Relaxed point defects in Ti13Nb3As12 (R3)

Each is one defect in a periodic cell, named by the atoms that it adds and removes. Nearby atoms may have rearranged, and its site needn't be the most stable one. Unless it was free, the lattice is the bulk crystal's, which may come from another functional.

One interstitial O atom (As24Nb6OTi26, net moment 2.7 μB), relaxed in r2SCAN with the lattice free:
57
Lattice="-5.4841 -3.1654 8.9516 -0.0578 6.3163 8.911 -5.4341 3.2034 -8.9076" pbc="T T T"
Ti -5.51 3.048 -7.959
Ti -5.537 3.282 -4.585
As -4.164 1.612 -2.891
As -4.851 5.205 -2.772
As -7.461 2.905 -2.698
Ti -2.073 2.251 -1.561
Ti -8.209 0.755 -1.533
Ti -6.213 6.916 -1.338
Ti -5.374 3.114 -1.176
Nb -3.551 5.299 -0.452
Nb -4.66 0.602 -0.291
Nb -8.253 3.769 -0.24
As -6.949 1.501 0.599
As -3.371 2.816 0.612
As -6.039 4.862 0.624
O -6.133 7.511 0.553
Ti -4.728 6.782 1.778
Ti -2.832 0.555 2.005
Ti -9.087 2.098 1.999
Ti -5.478 2.913 2.139
As -9.004 -0.423 2.724
As -0.788 1.982 2.721
Ti -6.324 0.337 2.921
Ti -7.324 5.129 3.025
As -7 7.876 3.037
Ti -2.754 3.805 3.06
As -7.439 2.702 3.926
As -4.798 5.186 3.858
As -4.182 1.57 3.988
Nb -2.711 6.95 4.045
Nb -10.063 3.632 4.108
Nb -3.669 -1.038 4.338
As -1.346 4.774 5.036
As -8.94 5.933 5.032
As -6.23 -1.046 5.093
Ti -8.391 0.632 5.181
Ti -1.951 2.144 5.192
Ti -6.442 6.76 5.313
Ti -5.358 3.284 5.49
Ti -8.068 3.793 6.271
Ti -3.541 5.286 6.321
Ti -4.568 0.487 6.534
As -6.806 1.623 7.157
As -3.32 2.848 7.324
As -6.088 5.118 7.271
As -9.409 4.874 8.142
As -2.203 6.21 8.322
As -4.867 -1.236 8.465
Ti -5.451 3.104 8.816
Ti -6.315 0.57 9.666
Ti -2.586 3.769 9.722
Ti -7.372 5.181 9.695
As -7.546 2.745 10.583
As -4.762 5.052 10.587
As -4.122 1.628 10.663
Ti -5.567 3.188 12.242
Ti -5.618 3.297 15.539
